Relaxed surfaces of VLi3O4 (I-42m)

Miller indices refer to the conventional cell with roughly a = 4.4 Å, c = 8.7 Å. A slab's termination, or an adsorbate's site, needn't be the most stable one. Unless it was free, the lattice is the bulk crystal's, which may come from another functional.

A (112) slab (15 Li, 20 O and 5 V atoms), relaxed in r2SCAN with the first 16 atoms held:
40
Lattice="5.3152 0 0 0 6.2464 0 0 0 26.9639" pbc="T T F"
O 1.622 0 12.102
O 4.324 1.723 12.334
O 4.324 4.523 12.334
O 1.433 3.123 12.364
Li 5.125 0 12.916
Li 2.467 1.562 12.916
V 5.125 3.123 12.916
Li 2.467 4.685 12.916
O 5.102 3.123 14.63
O 4.913 0 14.891
O 2.489 1.4 14.861
O 2.489 4.846 14.861
V 3.29 0 15.443
Li 0.632 1.562 15.443
Li 3.29 3.123 15.443
Li 0.632 4.685 15.443
O 2.778 1.703 7.364
O 5.196 3.123 7.425
O 2.778 4.544 7.364
Li 3.271 0 7.894
Li 1.01 1.775 7.881
V 3.564 3.123 7.885
Li 1.01 4.472 7.881
O 3.479 3.123 9.62
O 0.858 1.39 9.774
O 0.858 4.857 9.774
O 3.278 0 9.852
V 1.654 0 10.389
Li 4.311 1.578 10.383
Li 1.687 3.123 10.4
Li 4.311 4.668 10.383
O 3.269 0 17.168
O 0.629 1.678 17.392
O 3.11 3.123 17.383
O 0.629 4.568 17.392
Li 1.411 0 17.762
Li 4.124 1.613 17.81
Li 4.124 4.633 17.81
V 1.455 3.123 17.969
O 1.465 3.123 19.577

A (110) slab (12 Li, 16 O and 4 V atoms), relaxed in r2SCAN:
32
Lattice="5.3152 0 0 -1.6448 5.0543 0 0 0 27.0528" pbc="T T F"
O -1.107 4.537 7.364
Li 0.284 3.526 7.899
V 5.122 0.013 8.731
O -0.001 1.762 8.8
O 1.873 4.344 8.8
Li 1.879 2.368 9.09
O -0.95 4.423 10.088
Li 4.461 2.497 10.382
Li 0.911 4.927 10.382
O 2.654 1.805 10.67
Li 3.605 4.975 11.859
O 0.174 1.891 11.966
V 1.798 2.427 12.026
O 1.805 4.137 11.966
O 2.566 1.869 13.45
Li 4.441 2.437 13.526
Li 0.961 4.965 13.526
O -0.914 4.396 13.603
V 3.633 4.954 15.027
O -0.03 1.61 15.087
O 2.009 4.418 15.087
Li 1.77 2.448 15.194
O -0.826 4.333 16.383
Li 4.391 2.4 16.671
Li 0.981 5.024 16.671
O 2.53 1.896 16.965
Li 3.714 4.895 17.963
O 0.038 1.816 18.253
V 1.642 2.54 18.322
O 1.834 4.289 18.253
Li 3.764 0.999 19.154
O 2.373 2.01 19.689

A (101) slab (18 Li, 24 O and 6 V atoms), relaxed in r2SCAN with the first 18 atoms held:
48
Lattice="5.3152 0 0 -1.6448 8.0351 0 0 0 26.3474" pbc="T T F"
Li 3.48 3.266 11.209
Li 0 7.284 11.209
O 0.844 0.954 11.841
O 2.68 4.971 11.841
Li 4.302 0.463 12.191
Li 0.822 4.48 12.191
O 3.268 2.024 12.745
O -0.212 6.041 12.745
V 1.645 1.677 13.174
V 3.48 5.694 13.174
O 0.844 3.131 13.603
O 2.68 7.148 13.603
Li 4.302 2.891 14.156
Li 0.822 6.908 14.156
O 1.622 0.598 14.506
O 3.458 4.616 14.506
Li 5.125 0.087 15.138
Li 1.645 4.105 15.138
Li 1.798 6.458 7.511
O 2.796 0.059 7.903
O 4.43 4.276 7.922
Li 2.74 3.658 8.386
Li -0.609 7.838 8.496
O 1.633 5.155 8.746
O -0.153 1.132 8.905
V 3.541 0.833 9.247
V -0.03 4.873 9.213
O 2.696 2.281 9.658
O -0.79 6.363 9.662
Li 0.835 2.098 10.233
Li 2.662 6.067 10.233
O -0.056 3.797 10.555
O 1.807 7.785 10.581
O 4.323 1.782 15.78
O 0.871 5.793 15.775
Li 2.479 1.302 16.146
Li -1.007 5.355 16.101
O 1.439 2.893 16.648
O 3.271 6.898 16.723
V -0.193 2.544 17.099
V 1.631 6.535 17.128
O 0.754 7.924 17.492
O 4.289 4.018 17.56
Li 2.467 3.847 17.881
Li -1.053 7.969 17.928
O -0.143 1.547 18.417
O 1.587 5.427 18.452
Li -0.072 4.854 18.849

A (213) slab (21 Li, 28 O and 7 V atoms), relaxed in r2SCAN with the first 22 atoms held:
56
Lattice="5.3152 0 0 1.8352 9.7044 0 0 0 26.9005" pbc="T T F"
O 6.16 6.218 11.262
V 1.645 4.715 11.459
O 3.458 7.942 11.487
Li 4.302 6.222 11.866
O 6.16 9.545 12.16
Li 1.645 7.73 12.272
O 1.433 1.185 12.553
Li 4.302 9.238 12.679
O 4.324 2.544 12.889
V 5.125 1.041 13.086
O 1.622 4.268 13.114
Li 2.467 2.549 13.492
O 4.324 5.872 13.787
Li 5.125 4.057 13.899
O 1.433 7.216 14.18
Li 2.467 5.564 14.306
O 4.324 8.575 14.516
O 5.102 0.595 14.741
V 5.125 7.072 14.712
Li 2.467 8.58 15.119
O 2.489 2.198 15.413
Li 3.29 0.383 15.526
O 2.708 1.218 7.334
Li 0.946 0.833 7.674
O 5.206 2.356 7.751
O 2.834 3.888 8.106
V 3.564 2.328 8.201
Li 1.059 3.558 8.401
O 2.782 7.098 8.948
Li 3.316 5.341 9.029
O 5.179 8.452 9.4
Li 6.335 7.071 9.487
O 0.887 0.132 9.564
V 3.548 8.353 9.799
O 3.477 1.874 9.915
Li 4.336 0.216 10.084
Li 1.692 1.649 10.499
O 0.862 3.552 10.503
Li 4.293 3.171 10.954
O 3.275 4.863 10.982
Li 0.624 1.822 15.893
O 4.907 3.515 15.889
O 2.469 4.891 16.234
V 3.273 3.365 16.376
Li 5.94 4.948 16.443
O 5.101 6.602 16.402
Li 3.283 6.461 16.911
O 2.464 8.119 17.085
Li 5.95 7.981 17.377
O 4.932 9.541 17.425
O 0.63 1.199 17.81
O 3.228 2.867 18.019
V 3.294 9.358 17.997
Li 4.135 1.196 18.149
Li 1.605 2.426 18.693
O 3.331 8.983 19.57
